Relaxed surfaces of Cr3C2Os7 (P-6m2)

Miller indices refer to the conventional cell with roughly a = 2.7 Å, c = 22.4 Å. A slab's termination, or an adsorbate's site, needn't be the most stable one. Unless it was free, the lattice is the bulk crystal's, which may come from another functional.

A (0001) slab (4 C, 6 Cr and 14 Os atoms), relaxed in r2SCAN with the first 14 atoms held:
24
Lattice="2.7245 0 0 0 4.7187 0 0 0 34.5466" pbc="T T F"
Cr 1.362 2.353 11.865
Cr 0 4.713 11.865
C 0 1.569 13.172
C 1.362 3.928 13.172
Cr 1.362 2.351 14.425
Cr 0 4.71 14.425
Os 0 1.575 16.539
Os 1.362 3.935 16.539
Os 0 0.005 18.7
Os 1.362 2.364 18.7
Os 0 1.578 20.856
Os 1.362 3.938 20.856
Os 0 0.006 23.028
Os 1.362 2.366 23.028
Os 0 1.568 7.341
Os 1.362 3.927 7.341
Cr 1.362 2.354 9.297
Cr 0 4.714 9.297
C 0 1.567 10.584
C 1.362 3.926 10.584
Os 0 1.579 25.192
Os 1.362 3.938 25.192
Os 0 0.006 27.275
Os 1.362 2.366 27.275
